Relaxed structures from a DFT study of cyclo[CH2CHCHCHCHCH] adsorbed on Ru(0001) precovered with 9.8 O per nm²

They can include metastable forms and reference structures, such as a clean host or a free molecule. Learned potentials proposed many of the starting structures, and made any amorphous part.

A slab (C6H7O10Ru64), relaxed in rev-vdW-DF2 with the first 32 atoms held:
87
Lattice="10.8425 0 0 -5.4212 9.3898 0 0 0 25" pbc="T T F"
Ru 0 1.565 6
Ru 2.711 1.565 6
Ru 5.421 1.565 6
Ru 8.132 1.565 6
Ru -1.355 3.912 6
Ru 1.355 3.912 6
Ru 4.066 3.912 6
Ru 6.777 3.912 6
Ru -2.711 6.26 6
Ru 0 6.26 6
Ru 2.711 6.26 6
Ru 5.421 6.26 6
Ru -4.066 8.607 6
Ru -1.355 8.607 6
Ru 1.355 8.607 6
Ru 4.066 8.607 6
Ru 1.355 0.783 8.138
Ru 4.066 0.783 8.138
Ru 6.777 0.783 8.138
Ru 9.487 0.783 8.138
Ru 0 3.13 8.138
Ru 2.711 3.13 8.138
Ru 5.421 3.13 8.138
Ru 8.132 3.13 8.138
Ru -1.355 5.477 8.138
Ru 1.355 5.477 8.138
Ru 4.066 5.477 8.138
Ru 6.777 5.477 8.138
Ru -2.711 7.825 8.138
Ru 0 7.825 8.138
Ru 2.711 7.825 8.138
Ru 5.421 7.825 8.138
Ru 0.014 1.562 10.252
Ru 2.693 1.564 10.255
Ru 5.425 1.564 10.258
Ru 8.125 1.564 10.256
Ru -1.357 3.915 10.254
Ru 1.355 3.92 10.29
Ru 4.064 3.916 10.254
Ru 6.776 3.912 10.296
Ru -2.708 6.264 10.253
Ru -0.008 6.259 10.258
Ru 2.718 6.257 10.255
Ru 5.414 6.266 10.251
Ru -4.069 8.628 10.253
Ru -1.355 8.612 10.293
Ru 1.355 8.604 10.282
Ru 4.062 8.612 10.292
Ru 6.777 0.733 12.386
Ru 4.081 0.755 12.398
Ru 9.479 0.758 12.4
Ru 0.024 3.167 12.406
Ru 2.688 3.174 12.407
Ru -1.329 5.497 12.379
Ru 1.355 5.503 12.365
Ru 4.041 5.499 12.385
Ru -2.674 7.833 12.397
Ru 0.003 7.836 12.407
Ru 2.711 7.835 12.406
Ru 5.384 7.833 12.399
Ru 1.349 0.795 12.454
Ru 5.426 3.139 12.509
Ru 8.131 3.139 12.506
Ru 6.778 5.481 12.499
O -0.016 1.584 13.648
O 2.732 1.582 13.634
O -4.062 8.592 13.631
O 5.424 1.455 13.657
O 8.133 1.456 13.655
O 6.778 3.919 13.736
O -1.251 3.978 13.669
O 3.968 3.979 13.672
O -2.627 6.317 13.659
O 5.344 6.317 13.661
C 1.359 5.784 14.557
C 0.129 6.537 14.57
C 2.591 6.534 14.573
C 2.607 7.954 14.65
C 0.115 7.957 14.651
H -0.789 5.993 14.786
H 3.507 5.988 14.793
H 1.357 4.769 14.963
H -0.834 8.403 14.965
H 3.558 8.399 14.961
H 6.785 0.299 15.071
C 1.362 8.603 15.204
H 1.36 8.441 16.307

A slab (C6H7O10Ru64), relaxed in rev-vdW-DF2 with the first 32 atoms held:
87
Lattice="10.8425 0 0 -5.4212 9.3898 0 0 0 25" pbc="T T F"
Ru 0 1.565 6
Ru 2.711 1.565 6
Ru 5.421 1.565 6
Ru 8.132 1.565 6
Ru -1.355 3.912 6
Ru 1.355 3.912 6
Ru 4.066 3.912 6
Ru 6.777 3.912 6
Ru -2.711 6.26 6
Ru 0 6.26 6
Ru 2.711 6.26 6
Ru 5.421 6.26 6
Ru -4.066 8.607 6
Ru -1.355 8.607 6
Ru 1.355 8.607 6
Ru 4.066 8.607 6
Ru 1.355 0.783 8.138
Ru 4.066 0.783 8.138
Ru 6.777 0.783 8.138
Ru 9.487 0.783 8.138
Ru 0 3.13 8.138
Ru 2.711 3.13 8.138
Ru 5.421 3.13 8.138
Ru 8.132 3.13 8.138
Ru -1.355 5.477 8.138
Ru 1.355 5.477 8.138
Ru 4.066 5.477 8.138
Ru 6.777 5.477 8.138
Ru -2.711 7.825 8.138
Ru 0 7.825 8.138
Ru 2.711 7.825 8.138
Ru 5.421 7.825 8.138
Ru -0.001 1.604 10.236
Ru -1.324 3.895 10.239
Ru 1.324 3.894 10.238
Ru 2.718 1.561 10.293
Ru 5.415 1.562 10.259
Ru 8.13 1.562 10.29
Ru 4.07 3.915 10.267
Ru 6.778 3.908 10.253
Ru -2.718 6.253 10.263
Ru 0.001 6.266 10.292
Ru 2.712 6.263 10.268
Ru 5.426 6.264 10.263
Ru -4.074 8.605 10.264
Ru -1.358 8.608 10.26
Ru 1.353 8.605 10.26
Ru 4.06 8.611 10.255
Ru 1.382 0.723 12.387
Ru 9.46 0.722 12.383
Ru 5.418 3.048 12.446
Ru 2.776 3.14 12.393
Ru 8.066 3.131 12.378
Ru -1.393 5.541 12.379
Ru 1.398 5.534 12.388
Ru 4.106 5.502 12.361
Ru 6.751 5.51 12.379
Ru -2.676 7.849 12.44
Ru 5.438 7.789 12.382
Ru 0.006 3.132 12.459
Ru 2.633 7.87 12.452
Ru 3.964 0.84 12.585
Ru 6.878 0.846 12.584
Ru -0.005 7.712 12.59
O 0.002 1.463 13.616
O -1.446 3.968 13.602
O 1.449 3.967 13.624
O 0 9.389 13.695
O 6.823 2.449 13.788
O 4.022 2.459 13.795
O -1.448 6.955 13.784
O 1.426 6.951 13.795
O -2.834 9.358 13.784
O 2.818 9.385 13.789
C 5.509 4.894 14.552
C 4.251 5.59 14.551
C 6.753 5.592 14.603
C 4.284 7.029 14.55
C 5.516 7.75 14.602
H 5.493 3.834 14.799
H 3.363 7.55 14.801
H 7.615 4.988 14.911
H 3.359 5.079 14.927
H 5.43 8.798 14.913
H -3.212 7.528 15.077
C 6.686 6.987 15.177
H 6.516 6.89 16.274

A slab (C6H7O10Ru64), relaxed in rev-vdW-DF2 with the first 32 atoms held:
87
Lattice="10.8425 0 0 -5.4212 9.3898 0 0 0 25" pbc="T T F"
Ru 0 1.565 6
Ru 2.711 1.565 6
Ru 5.421 1.565 6
Ru 8.132 1.565 6
Ru -1.355 3.912 6
Ru 1.355 3.912 6
Ru 4.066 3.912 6
Ru 6.777 3.912 6
Ru -2.711 6.26 6
Ru 0 6.26 6
Ru 2.711 6.26 6
Ru 5.421 6.26 6
Ru -4.066 8.607 6
Ru -1.355 8.607 6
Ru 1.355 8.607 6
Ru 4.066 8.607 6
Ru 1.355 0.783 8.138
Ru 4.066 0.783 8.138
Ru 6.777 0.783 8.138
Ru 9.487 0.783 8.138
Ru 0 3.13 8.138
Ru 2.711 3.13 8.138
Ru 5.421 3.13 8.138
Ru 8.132 3.13 8.138
Ru -1.355 5.477 8.138
Ru 1.355 5.477 8.138
Ru 4.066 5.477 8.138
Ru 6.777 5.477 8.138
Ru -2.711 7.825 8.138
Ru 0 7.825 8.138
Ru 2.711 7.825 8.138
Ru 5.421 7.825 8.138
Ru 2.733 1.569 10.248
Ru -0.004 1.559 10.28
Ru 5.42 1.555 10.258
Ru 8.121 1.573 10.256
Ru -1.386 3.92 10.305
Ru 1.367 3.925 10.257
Ru 4.048 3.916 10.35
Ru 6.787 3.921 10.273
Ru 0.013 6.243 10.26
Ru 2.71 6.24 10.255
Ru 5.425 6.232 10.251
Ru -2.729 6.25 10.255
Ru -4.07 8.612 10.259
Ru -1.363 8.638 10.274
Ru 1.356 8.634 10.268
Ru 4.064 8.618 10.274
Ru -2.683 7.849 12.339
Ru 2.677 7.82 12.339
Ru 0.002 7.869 12.311
Ru 1.29 0.708 12.415
Ru 4.069 0.723 12.409
Ru 6.793 0.711 12.433
Ru 9.578 0.736 12.426
Ru 2.695 3.126 12.445
Ru 5.414 3.137 12.448
Ru -0.015 3.17 12.355
Ru -1.359 5.474 12.413
Ru 4.067 5.486 12.438
Ru 5.422 7.924 12.419
Ru 8.191 3.116 12.453
Ru 1.382 5.459 12.503
Ru 6.779 5.466 12.468
O 2.695 1.496 13.623
O 8.205 1.489 13.646
O 5.408 6.319 13.632
O -2.672 6.351 13.622
O 5.412 1.508 13.653
O 1.283 3.834 13.703
O 6.806 3.877 13.685
O 2.745 6.351 13.678
O -0.006 6.362 13.761
O -5.409 9.386 13.825
H 0.063 6.315 14.759
H 6.659 0.405 15.841
H 4.175 0.447 15.858
C -0.718 8.913 16.102
C 0.681 8.889 16.091
C 1.363 7.707 16.382
H 2.454 7.681 16.356
H -2.529 7.772 16.399
C -1.438 7.757 16.406
C 0.645 6.543 16.689
C -0.758 6.57 16.704
H 1.176 5.617 16.918
H -1.319 5.662 16.938
